Relaxed structures from a DFT study of Gd in place of Hf paired with a vacancy of O at the 180° domain wall on (010) in polar orthorhombic (Pca21) Hf0.5Zr0.5O2

They can include metastable forms and reference structures, such as a clean host or a free molecule. Learned potentials proposed many of the starting structures, and made any amorphous part.

The defect with the wall at one place (GdHf27O111Zr28, charge +1), relaxed in r2SCAN+rVV10:
167
Lattice="5.0629 5.2509 0 -5.0629 5.2509 0 0.001 0.0001 35.2089" pbc="T T T"
O -1.248 1.362 0.243
O -3.796 6.498 0.247
O 1.267 6.498 0.248
O -1.248 6.613 0.244
Hf 0.042 2.797 1.178
Zr -2.491 5.066 1.186
Zr 2.572 5.066 1.186
Hf 0.042 8.048 1.179
O -3.14 3.26 2.116
O 1.923 3.26 2.116
O -0.599 4.556 2.144
O -0.599 9.807 2.144
O -0.594 1.93 2.898
O -3.137 5.891 2.924
O 1.926 5.891 2.924
O -0.594 7.181 2.899
Hf 0.051 0.171 3.871
Hf 0.05 5.422 3.871
Zr -2.481 7.699 3.866
Zr 2.582 7.699 3.866
O -1.212 3.865 4.818
O -3.758 4.003 4.815
O 1.305 4.003 4.815
O -1.212 9.116 4.818
O 1.306 1.379 5.246
O -1.21 6.49 5.243
O 3.853 6.49 5.243
O 1.306 6.63 5.246
Hf 0.047 2.799 6.184
Zr -2.485 5.077 6.192
Zr 2.578 5.077 6.192
Hf 0.047 8.05 6.184
O -3.146 3.273 7.138
O 1.917 3.273 7.138
O -0.601 4.56 7.162
O -0.601 9.811 7.162
O -0.61 1.94 7.916
O -3.15 5.893 7.945
O 1.913 5.893 7.945
O -0.61 7.192 7.916
Hf 0.028 0.183 8.877
Hf 0.027 5.435 8.877
Zr -2.505 7.701 8.872
Zr 2.557 7.701 8.872
O 1.25 3.887 9.814
O -1.265 4.002 9.815
O 3.797 4.002 9.815
O 1.251 9.137 9.814
O 1.277 1.381 10.266
O -1.238 6.507 10.27
O 3.825 6.508 10.27
O 1.277 6.631 10.267
Hf -0.02 2.812 11.173
Zr -2.55 5.08 11.179
Zr 2.514 5.08 11.179
Hf -0.02 8.062 11.175
O -1.899 3.278 12.14
O -1.901 8.528 12.139
O 0.621 4.563 12.171
O 0.619 9.816 12.168
O 0.598 1.943 12.917
O -1.926 5.899 12.946
O 3.14 5.903 12.943
O 0.595 7.196 12.919
Hf -0.055 0.188 13.865
Hf -0.057 5.431 13.869
Zr -2.59 7.711 13.857
Zr 2.478 7.713 13.859
O 1.208 3.867 14.846
O -1.305 4.017 14.848
O 3.754 4.018 14.839
O 1.211 9.132 14.839
O 1.193 1.248 15.271
O -1.32 1.4 15.261
O 1.195 6.498 15.26
O -1.324 6.652 15.265
Hf -0.054 2.803 16.198
Zr -2.589 5.096 16.193
Zr 2.475 5.093 16.184
Hf -0.061 8.072 16.167
O -1.907 3.301 17.178
O 3.163 3.303 17.195
O 0.601 4.556 17.193
O 0.597 9.814 17.2
O 3.143 5.902 17.932
O 0.596 7.188 17.901
O 0.598 1.939 17.968
O -1.94 5.926 17.955
Zr 2.427 7.706 18.844
Hf -0.072 0.178 18.9
Hf -0.066 5.475 18.856
Zr -2.594 7.732 18.888
O 1.191 3.932 19.825
O -1.317 4.036 19.833
O 1.21 9.143 19.816
O 3.74 4.035 19.92
O -1.366 1.421 20.233
O 1.167 6.487 20.298
O -1.342 6.675 20.277
O 1.151 1.325 20.421
Hf -0.153 2.906 21.036
Hf -0.04 8.056 21.24
Zr -2.585 5.104 21.26
Zr 2.473 5.085 21.261
O -4.319 4.51 22.151
O -1.789 3.363 22.264
O 0.706 4.31 22.329
O -1.778 8.635 22.356
O 3.172 6.057 22.874
O -1.988 5.993 22.999
O 0.595 7.116 22.951
Gd 4.988 5.271 23.997
Hf -0.044 5.37 23.983
Zr 2.473 7.697 23.984
Zr -2.415 7.758 24.117
O 1.193 3.809 24.911
O -1.321 4.036 24.951
O 3.72 3.951 25.114
O 1.245 8.963 25.076
O 1.214 6.384 25.308
O -3.79 6.558 25.259
O -1.355 1.438 25.381
O -1.241 6.609 25.384
Hf -0.043 2.771 26.34
Zr -2.579 5.067 26.374
Zr 2.464 5.092 26.423
Hf -0.016 7.987 26.429
O -1.847 3.307 27.341
O 0.656 4.514 27.338
O 0.655 9.785 27.343
O -1.848 8.529 27.376
O 0.686 1.875 28.006
O 0.734 7.104 28.042
O -1.824 5.914 28.052
O 3.231 5.918 28.075
Hf -0.012 0.151 29.071
Hf -0.015 5.39 29.077
Zr -2.552 7.689 29.069
Zr 2.539 7.703 29.075
O 1.228 3.837 30.003
O -1.283 4.009 30.017
O 3.781 4.01 30.015
O 1.233 9.086 30
O -1.266 1.376 30.421
O -3.823 6.466 30.413
O 1.246 6.47 30.42
O -1.268 6.62 30.413
Hf -0.02 2.785 31.402
Zr -2.557 5.065 31.409
Zr 2.511 5.065 31.404
Hf -0.022 8.034 31.392
O -1.89 3.256 32.328
O -1.893 8.503 32.325
O 0.631 4.548 32.352
O 0.63 9.797 32.35
O 0.652 1.915 33.098
O -1.873 5.885 33.127
O 3.191 5.885 33.126
O 0.648 7.17 33.099
Hf 0.003 0.167 34.089
Hf 0.003 5.419 34.089
Zr -2.527 7.69 34.085
Zr 2.534 7.689 34.085
O -1.22 3.869 35.001
O -3.767 3.99 35.003
O 1.296 3.99 35.003
O -1.22 9.121 35.001

The defect with the wall at one place (GdHf27O111Zr28, charge +1), relaxed in r2SCAN+rVV10:
167
Lattice="5.0629 5.2509 0 -5.0629 5.2509 0 0.001 0.0001 35.2089" pbc="T T T"
O -1.216 1.382 0.216
O -3.764 6.508 0.219
O 1.299 6.508 0.22
O -1.216 6.632 0.216
Hf 0.081 2.813 1.122
Zr -2.452 5.081 1.128
Zr 2.612 5.08 1.129
Hf 0.081 8.062 1.125
O -3.099 3.278 2.089
O 1.962 3.279 2.089
O -0.559 4.564 2.12
O -0.556 9.817 2.117
O -0.535 1.945 2.867
O -3.077 5.904 2.893
O 1.989 5.901 2.896
O -0.532 7.197 2.869
Hf 0.118 0.189 3.815
Hf 0.119 5.432 3.819
Zr -2.415 7.714 3.809
Zr 2.653 7.712 3.807
O -1.145 3.868 4.796
O -3.691 4.02 4.789
O 1.368 4.018 4.797
O -1.148 9.133 4.789
O -1.13 1.249 5.221
O -1.132 6.5 5.209
O -3.68 6.653 5.211
O 1.387 6.653 5.215
Hf 0.118 2.804 6.148
Zr -2.412 5.095 6.134
Zr 2.652 5.097 6.143
Hf 0.124 8.073 6.117
O -3.1 3.304 7.144
O 1.97 3.302 7.127
O -0.538 4.558 7.142
O -0.534 9.815 7.149
O -0.534 1.941 7.918
O -3.079 5.903 7.881
O 2.004 5.928 7.904
O -0.533 7.19 7.851
Hf 0.135 0.179 8.849
Hf 0.129 5.476 8.806
Zr -2.365 7.707 8.794
Zr 2.657 7.733 8.838
O -1.127 3.933 9.774
O 1.38 4.037 9.783
O -1.147 9.144 9.765
O -3.677 4.035 9.869
O -1.104 6.489 10.248
O -3.634 6.672 10.183
O 1.406 6.676 10.226
O -1.088 1.327 10.37
Hf 0.216 2.906 10.986
Zr -2.409 5.086 11.21
Zr 2.649 5.104 11.21
Hf 0.104 8.056 11.189
O -0.68 9.762 12.1
O 1.853 3.362 12.213
O -3.22 3.384 12.304
O -0.641 4.312 12.277
O -3.108 6.056 12.824
O 2.052 5.993 12.949
O -0.531 7.118 12.901
Gd -4.926 5.273 13.946
Hf 0.106 5.37 13.933
Zr -2.411 7.698 13.933
Zr 2.476 7.759 14.066
O -1.13 3.809 14.859
O 1.383 4.037 14.9
O -1.183 8.964 15.025
O -3.658 3.952 15.063
O -1.212 1.309 15.209
O -1.153 6.385 15.257
O 1.303 6.609 15.334
O -3.646 6.69 15.33
Hf 0.105 2.772 16.29
Zr 2.64 5.068 16.324
Zr -2.402 5.093 16.372
Hf 0.078 7.988 16.379
O -3.153 3.279 17.326
O 1.909 3.308 17.29
O -0.594 4.515 17.286
O -0.593 9.786 17.293
O -0.624 1.876 17.956
O -3.169 5.919 18.023
O 1.886 5.915 18
O -0.671 7.105 17.992
Hf 0.074 0.152 19.021
Hf 0.077 5.391 19.027
Zr -2.476 7.704 19.024
Zr 2.614 7.69 19.018
O -1.166 3.838 19.953
O -3.719 4.011 19.965
O 1.345 4.01 19.967
O -1.171 9.087 19.95
O 1.327 1.378 20.37
O -1.185 6.47 20.369
O 3.884 6.467 20.363
O 1.33 6.621 20.361
Hf 0.084 8.035 21.342
Hf 0.082 2.786 21.352
Zr -2.449 5.066 21.354
Zr 2.619 5.066 21.358
O -3.11 3.253 22.275
O 1.951 3.257 22.278
O -0.57 4.548 22.302
O -0.569 9.797 22.301
O -0.591 1.916 23.048
O -0.587 7.17 23.048
O -3.131 5.887 23.075
O 1.933 5.886 23.076
Hf 0.058 0.167 24.039
Hf 0.058 5.42 24.039
Zr -2.473 7.69 24.035
Zr 2.588 7.691 24.035
O 1.281 3.87 24.951
O -1.235 3.991 24.953
O 3.828 3.991 24.953
O 1.281 9.121 24.951
O 1.308 1.362 25.401
O -1.207 6.498 25.406
O 3.856 6.498 25.406
O 1.308 6.614 25.402
Hf 0.019 2.798 26.336
Zr -2.511 5.066 26.345
Zr 2.551 5.066 26.345
Hf 0.019 8.049 26.337
O -1.862 3.261 27.275
O 0.659 4.557 27.303
O -1.862 8.512 27.275
O 0.659 9.808 27.303
O 0.655 1.931 28.057
O -1.865 5.891 28.083
O 3.198 5.891 28.083
O 0.655 7.182 28.057
Hf 0.01 0.171 29.03
Hf 0.01 5.422 29.03
Zr -2.521 7.699 29.025
Zr 2.542 7.699 29.025
O 1.273 3.865 29.976
O -1.244 4.003 29.974
O 3.819 4.003 29.974
O 1.273 9.116 29.976
O -1.245 1.379 30.404
O -3.792 6.49 30.402
O 1.271 6.49 30.402
O -1.245 6.63 30.404
Hf 0.014 2.799 31.343
Hf 0.014 8.05 31.343
Zr -2.517 5.078 31.351
Zr 2.546 5.078 31.351
O -1.855 3.273 32.297
O 0.662 4.56 32.321
O -1.855 8.524 32.296
O 0.662 9.811 32.321
O 0.672 1.941 33.075
O -1.851 5.893 33.103
O 3.211 5.893 33.104
O 0.672 7.192 33.075
Hf 0.034 0.184 34.036
Hf 0.035 5.435 34.036
Zr -2.495 7.701 34.031
Zr 2.567 7.702 34.031
O -1.188 3.887 34.972
O -3.735 4.002 34.973
O 1.328 4.002 34.973
O -1.189 9.137 34.972

The defect with the wall at one place (GdHf27O111Zr28, charge +1), relaxed in r2SCAN+rVV10:
167
Lattice="5.0629 5.2509 0 -5.0629 5.2509 0 0.001 0.0001 35.2089" pbc="T T T"
O -1.267 1.371 0.231
O -3.815 6.503 0.235
O 1.248 6.503 0.235
O -1.267 6.622 0.231
Hf 0.024 2.804 1.153
Zr -2.509 5.073 1.159
Zr 2.554 5.073 1.159
Hf 0.024 8.055 1.153
O 1.904 3.269 2.104
O -0.618 4.561 2.132
O 1.903 8.52 2.104
O -0.618 9.812 2.132
O -0.607 1.939 2.886
O -3.15 5.895 2.912
O 1.913 5.896 2.911
O -0.607 7.19 2.886
Hf 0.037 0.177 3.846
Hf 0.037 5.429 3.846
Zr -2.494 7.704 3.84
Zr 2.568 7.704 3.84
O -1.23 3.873 4.805
O -3.775 4.008 4.803
O 1.287 4.009 4.802
O -1.229 9.122 4.806
O 1.295 1.385 5.234
O -1.221 6.495 5.231
O 3.842 6.495 5.231
O 1.295 6.636 5.234
Hf 0.032 2.805 6.157
Zr -2.499 5.083 6.165
Zr 2.564 5.084 6.166
Hf 0.032 8.054 6.161
O -3.162 3.281 7.125
O 1.901 3.281 7.124
O -0.618 4.563 7.152
O -0.616 9.814 7.15
O -0.619 1.949 7.902
O -3.162 5.898 7.934
O 1.905 5.895 7.934
O -0.621 7.198 7.905
Zr -2.521 7.703 8.845
Zr 2.55 7.708 8.847
Hf 0.016 0.193 8.851
Hf 0.017 5.438 8.855
O 1.239 3.886 9.8
O -1.272 4.002 9.807
O 3.785 4.005 9.798
O 1.242 9.15 9.796
O 1.267 1.389 10.264
O -1.249 6.512 10.259
O 3.817 6.512 10.255
O 1.268 6.644 10.252
Zr 2.501 5.086 11.149
Hf -0.037 8.081 11.131
Hf -0.031 2.813 11.163
Zr -2.564 5.088 11.157
O -1.916 3.281 12.122
O 3.152 3.285 12.138
O 0.593 4.576 12.138
O 0.589 9.832 12.146
O -1.957 5.913 12.938
O 3.125 5.887 12.917
O 0.579 7.207 12.887
O 0.581 1.955 12.952
Hf -0.061 5.481 13.82
Zr 2.434 7.702 13.81
Hf -0.067 0.181 13.864
Zr -2.589 7.729 13.853
O 1.197 3.939 14.781
O -1.312 4.03 14.789
O 1.217 9.15 14.773
O 3.747 4.028 14.877
O -1.357 1.416 15.203
O -1.334 6.671 15.245
O 1.176 6.492 15.265
O 1.161 1.332 15.389
Hf -0.145 2.908 15.995
Zr -2.579 5.103 16.22
Zr 2.479 5.084 16.221
Hf -0.034 8.057 16.201
O -4.318 4.515 17.108
O -1.785 3.36 17.223
O 0.707 4.315 17.286
O -1.775 8.634 17.315
O 3.166 6.053 17.84
O 0.593 7.122 17.916
O -1.985 5.991 17.962
Hf -0.042 5.371 18.944
Zr 2.474 7.699 18.945
Gd 4.988 5.272 18.957
Zr -2.412 7.758 19.077
O 1.194 3.81 19.87
O -1.319 4.038 19.912
O 1.247 8.965 20.037
O 3.722 3.952 20.075
O -3.788 6.56 20.218
O -1.353 1.44 20.342
O 1.216 6.386 20.269
O -1.239 6.609 20.345
Hf -0.042 2.772 21.3
Zr -2.577 5.069 21.334
Zr 2.465 5.093 21.383
Hf -0.014 7.988 21.39
O -1.844 3.31 22.303
O 0.659 4.513 22.3
O -1.844 8.532 22.339
O 0.658 9.785 22.306
O 0.687 1.875 22.964
O -1.824 5.917 23.01
O 3.231 5.921 23.033
O 0.734 7.104 23.001
Hf -0.016 0.15 24.031
Hf -0.019 5.39 24.037
Zr -2.556 7.691 24.028
Zr 2.535 7.706 24.035
O 1.223 3.833 24.97
O -1.288 4.015 24.985
O 3.776 4.016 24.983
O 1.228 9.082 24.967
O -1.269 1.385 25.377
O -3.826 6.461 25.37
O 1.243 6.464 25.377
O -1.271 6.628 25.369
Hf -0.021 2.782 26.367
Zr -2.559 5.07 26.373
Zr 2.509 5.07 26.369
Hf -0.023 8.031 26.357
O -1.867 3.273 27.313
O 0.656 4.53 27.339
O -1.869 8.52 27.31
O 0.655 9.779 27.337
O 0.667 1.895 28.041
O 0.663 7.15 28.042
O -1.855 5.906 28.068
O 3.209 5.907 28.067
Zr -2.549 7.698 29.048
Zr 2.511 7.697 29.048
Hf -0.018 0.157 29.053
Hf -0.017 5.409 29.053
O 1.232 3.848 29.996
O -1.285 4.006 29.992
O 3.778 4.005 29.993
O 1.232 9.099 29.996
O -1.279 1.375 30.41
O -3.826 6.478 30.41
O 1.237 6.479 30.41
O -1.279 6.626 30.411
Hf -0.028 2.791 31.37
Zr -2.559 5.07 31.379
Zr 2.504 5.07 31.38
Hf -0.028 8.042 31.371
O -1.899 3.263 32.313
O 0.619 4.554 32.338
O -1.899 8.514 32.313
O 0.619 9.805 32.338
O 0.631 1.928 33.088
O -1.893 5.889 33.117
O 3.17 5.89 33.116
O 0.631 7.179 33.088
Hf -0.014 0.175 34.063
Hf -0.014 5.426 34.063
Zr -2.545 7.696 34.059
Zr 2.519 7.696 34.059
O -1.239 3.878 34.989
O -3.786 3.995 34.99
O 1.277 3.995 34.99
O -1.24 9.129 34.988

The defect with the wall at one place (GdHf27O111Zr28, charge +1), relaxed in r2SCAN+rVV10:
167
Lattice="5.0629 5.2509 0 -5.0629 5.2509 0 0.001 0.0001 35.2089" pbc="T T T"
O -1.27 1.375 0.23
O -3.818 6.507 0.234
O 1.245 6.507 0.234
O -1.269 6.626 0.23
Hf 0.021 2.808 1.153
Zr -2.512 5.078 1.16
Zr 2.551 5.078 1.16
Hf 0.021 8.059 1.153
O 1.897 3.276 2.106
O -0.624 4.564 2.133
O 1.897 8.527 2.106
O -0.624 9.815 2.134
O -0.614 1.944 2.884
O -3.157 5.902 2.91
O 1.907 5.902 2.91
O -0.614 7.195 2.884
Hf 0.032 0.183 3.845
Hf 0.033 5.434 3.845
Zr -2.499 7.711 3.84
Zr 2.564 7.711 3.84
O -1.235 3.875 4.811
O -3.781 4.019 4.809
O 1.282 4.019 4.809
O -1.235 9.125 4.812
O 1.289 1.4 5.23
O -1.227 6.495 5.227
O 3.837 6.496 5.228
O 1.289 6.651 5.23
Hf 0.023 2.808 6.162
Zr -2.509 5.095 6.169
Zr 2.554 5.095 6.171
Hf 0.022 8.058 6.164
O 1.865 3.305 7.149
O 1.864 8.556 7.149
O -0.656 4.553 7.174
O -0.654 9.805 7.175
O -0.648 1.941 7.889
O -3.192 5.926 7.914
O 1.874 5.923 7.914
O -0.651 7.189 7.887
Zr -2.514 7.718 8.849
Hf 0.02 0.193 8.855
Hf 0.018 5.439 8.856
Zr 2.554 7.726 8.85
O -1.25 3.885 9.838
O -3.795 4.036 9.829
O 1.268 4.024 9.83
O -1.247 9.135 9.835
O 1.282 6.657 10.244
O 1.285 1.404 10.261
O -1.232 6.508 10.251
O 3.832 6.506 10.257
Hf 0.017 2.814 11.187
Zr -2.514 5.104 11.19
Zr 2.547 5.092 11.167
Hf 0.02 8.073 11.163
O -3.171 3.297 12.128
O 1.893 3.295 12.152
O -0.636 4.58 12.17
O -0.64 9.83 12.196
O 1.859 5.924 12.923
O -0.638 7.232 12.921
O -0.614 1.966 12.951
O -3.171 5.913 12.996
Hf -0.003 5.489 13.847
Zr 2.499 7.682 13.839
Hf 0.012 0.172 13.89
Zr -2.528 7.726 13.879
O 1.216 3.941 14.78
O -1.296 4.017 14.787
O 1.244 9.123 14.772
O 3.771 3.989 14.869
O -1.262 6.517 15.278
O 3.788 6.502 15.259
O 1.255 6.614 15.297
O 1.253 1.453 15.389
Hf -0.133 2.906 15.993
Zr -2.563 5.084 16.228
Zr 2.502 5.061 16.227
Hf -0.021 8.054 16.202
O -4.382 4.578 17.05
O -1.826 3.302 17.198
O 0.653 4.338 17.263
O -1.821 8.587 17.283
O 3.091 5.986 17.908
O -2.004 5.948 17.991
O 0.552 7.162 17.959
Gd 5.005 5.272 18.961
Hf -0.028 5.372 18.954
Zr 2.478 7.681 18.962
Zr -2.395 7.739 19.078
O 1.215 3.811 19.856
O -1.3 4.02 19.906
O 1.262 8.971 20.035
O 3.743 3.935 20.066
O -3.776 6.563 20.226
O 1.228 6.391 20.29
O -1.332 1.426 20.351
O -1.228 6.591 20.358
Hf -0.024 2.771 21.299
Zr -2.561 5.06 21.336
Zr 2.486 5.083 21.379
Hf -0.001 7.984 21.391
O -1.836 3.302 22.299
O 0.67 4.513 22.294
O -1.838 8.523 22.334
O 0.665 9.783 22.304
O 0.691 1.874 22.969
O -1.82 5.908 23.015
O 3.234 5.914 23.035
O 0.733 7.107 23.011
Hf -0.007 0.148 24.031
Hf -0.009 5.386 24.038
Zr -2.547 7.687 24.03
Zr 2.542 7.701 24.035
O 1.231 3.831 24.969
O -1.28 4.011 24.983
O 3.784 4.011 24.981
O 1.237 9.081 24.967
O -1.261 1.381 25.377
O -3.817 6.459 25.371
O 1.252 6.462 25.379
O -1.262 6.623 25.37
Hf -0.014 2.781 26.366
Zr -2.551 5.067 26.373
Zr 2.517 5.067 26.37
Hf -0.016 8.029 26.356
O -1.86 3.271 27.312
O 0.662 4.529 27.338
O -1.863 8.517 27.309
O 0.66 9.779 27.336
O 0.672 1.894 28.041
O 0.668 7.149 28.042
O -1.851 5.905 28.068
O 3.213 5.906 28.067
Zr -2.546 7.698 29.048
Zr 2.515 7.697 29.048
Hf -0.013 0.156 29.053
Hf -0.013 5.409 29.053
O 1.235 3.848 29.995
O -1.282 4.006 29.992
O 3.781 4.006 29.992
O 1.235 9.1 29.995
O -1.276 1.375 30.41
O -3.823 6.479 30.409
O 1.24 6.479 30.41
O -1.275 6.627 30.411
Hf -0.026 2.793 31.37
Zr -2.556 5.071 31.379
Zr 2.506 5.071 31.38
Hf -0.026 8.044 31.371
O -1.898 3.265 32.312
O 0.62 4.557 32.337
O -1.897 8.516 32.312
O 0.62 9.808 32.337
O 0.631 1.931 33.087
O -1.893 5.892 33.116
O 3.17 5.892 33.116
O 0.631 7.182 33.087
Hf -0.015 0.178 34.063
Hf -0.015 5.429 34.063
Zr -2.546 7.699 34.059
Zr 2.517 7.699 34.059
O -1.242 3.882 34.989
O -3.788 3.999 34.99
O 1.275 3.999 34.99
O -1.242 9.133 34.989

The defect with the wall at one place (GdHf27O111Zr28, charge +1), relaxed in r2SCAN+rVV10:
167
Lattice="5.0629 5.2509 0 -5.0629 5.2509 0 0.001 0.0001 35.2089" pbc="T T T"
O -1.214 1.371 0.227
O -3.762 6.503 0.231
O 1.301 6.503 0.231
O -1.214 6.622 0.227
Hf 0.08 2.804 1.148
Hf 0.08 8.056 1.148
Zr -2.452 5.073 1.154
Zr 2.611 5.073 1.154
O -3.102 3.27 2.101
O 1.961 3.27 2.101
O -0.561 4.56 2.129
O -0.561 9.811 2.129
O -0.544 1.937 2.879
O -3.087 5.898 2.904
O 1.976 5.898 2.905
O -0.544 7.189 2.879
Hf 0.106 0.176 3.84
Hf 0.106 5.428 3.84
Zr -2.425 7.706 3.833
Zr 2.638 7.706 3.833
O -1.157 3.868 4.806
O -3.703 4.014 4.804
O 1.36 4.014 4.804
O -1.157 9.118 4.807
O -1.148 1.238 5.222
O -1.148 6.489 5.222
O -3.695 6.644 5.224
O 1.368 6.644 5.225
Hf 0.104 2.802 6.155
Zr -2.428 5.088 6.163
Zr 2.636 5.088 6.163
Hf 0.104 8.052 6.158
O -3.114 3.297 7.144
O 1.947 3.298 7.145
O -0.572 4.544 7.173
O -0.569 9.797 7.17
O -0.559 1.927 7.879
O -3.1 5.919 7.906
O 1.966 5.915 7.909
O -0.557 7.179 7.881
Hf 0.116 0.185 8.847
Zr -2.415 7.717 8.842
Zr 2.653 7.716 8.839
Hf 0.118 5.428 8.851
O -1.144 3.863 9.835
O -3.691 4.026 9.827
O 1.369 4.024 9.836
O -1.148 9.127 9.828
O -1.13 6.496 10.24
O -3.678 6.656 10.241
O 1.388 6.657 10.244
O -1.128 1.245 10.251
Hf 0.118 2.803 11.184
Zr -2.412 5.095 11.171
Zr 2.652 5.098 11.179
Hf 0.124 8.072 11.153
O -3.1 3.304 12.176
O 1.971 3.301 12.162
O -0.539 4.559 12.178
O -0.536 9.816 12.184
O -3.085 5.902 12.92
O 1.995 5.93 12.938
O -0.543 7.192 12.888
O -0.537 1.943 12.951
Hf 0.119 5.481 13.841
Zr -2.377 7.704 13.831
Hf 0.123 0.178 13.885
Zr 2.647 7.732 13.874
O -1.14 3.942 14.807
O 1.369 4.034 14.804
O -1.16 9.144 14.795
O -3.689 4.026 14.895
O -3.647 6.656 15.229
O -1.114 6.494 15.295
O 1.391 6.673 15.265
O -1.107 1.339 15.39
Hf 0.21 2.909 16.012
Zr -2.419 5.08 16.237
Zr 2.639 5.105 16.24
Hf 0.09 8.064 16.224
O -0.643 9.82 17.095
O 1.895 3.33 17.2
O -3.208 3.372 17.317
O -0.622 4.311 17.304
O -3.064 6.028 17.898
O 2.007 5.954 17.989
O -0.527 7.167 17.974
Gd -4.935 5.265 18.982
Hf 0.025 5.39 18.984
Zr -2.465 7.708 18.979
Zr 2.423 7.72 19.083
O 1.22 3.86 19.863
O -1.302 4.005 19.89
O 3.746 3.908 20.014
O 1.261 9.004 20.097
O -1.233 1.374 20.189
O -1.213 6.473 20.34
O 1.252 6.536 20.377
O -3.696 6.651 20.394
Hf 0.01 2.781 21.308
Zr 2.523 5.057 21.323
Zr -2.518 5.072 21.37
Hf -0.062 7.986 21.407
O -1.837 3.269 22.272
O 0.674 4.539 22.272
O -1.884 8.515 22.318
O 0.642 9.792 22.308
O 0.664 1.911 23.022
O -1.823 5.906 23.05
O 3.231 5.917 22.991
O 0.679 7.144 23.054
Hf -0.003 0.159 24.027
Hf 0.012 5.391 24.042
Zr 2.542 7.699 24.025
Zr -2.542 7.69 24.054
O 1.247 3.841 24.975
O -1.265 4.004 24.971
O 3.794 4.01 24.971
O 1.255 9.09 24.969
O -1.257 1.378 25.368
O -3.803 6.464 25.384
O 1.271 6.462 25.382
O -1.246 6.618 25.387
Hf -0.003 2.778 26.364
Zr -2.53 5.066 26.37
Zr 2.536 5.069 26.372
Hf 0.007 8.031 26.355
O -1.843 3.269 27.308
O 0.678 4.527 27.336
O -1.841 8.519 27.305
O 0.679 9.78 27.335
O 0.691 1.9 28.043
O 0.692 7.15 28.04
O -1.832 5.9 28.072
O 3.239 5.905 28.067
Zr -2.516 7.696 29.046
Zr 2.546 7.696 29.049
Hf 0.018 0.157 29.052
Hf 0.015 5.409 29.051
O 1.27 3.849 29.992
O -1.248 4.003 29.99
O 3.815 4.004 29.989
O 1.27 9.099 29.993
O -1.242 1.374 30.41
O -3.788 6.478 30.408
O 1.274 6.478 30.407
O -1.241 6.626 30.41
Hf 0.013 2.791 31.368
Zr -2.518 5.07 31.377
Zr 2.544 5.07 31.377
Hf 0.012 8.042 31.369
O -1.855 3.264 32.31
O 0.662 4.554 32.334
O -1.855 8.515 32.31
O 0.662 9.805 32.334
O 0.679 1.929 33.084
O -1.845 5.889 33.113
O 3.218 5.889 33.113
O 0.679 7.18 33.084
Hf 0.037 0.176 34.06
Hf 0.037 5.427 34.06
Zr -2.494 7.695 34.056
Zr 2.569 7.695 34.056
O -1.186 3.878 34.984
O -3.732 3.996 34.986
O 1.331 3.996 34.986
O -1.186 9.129 34.984
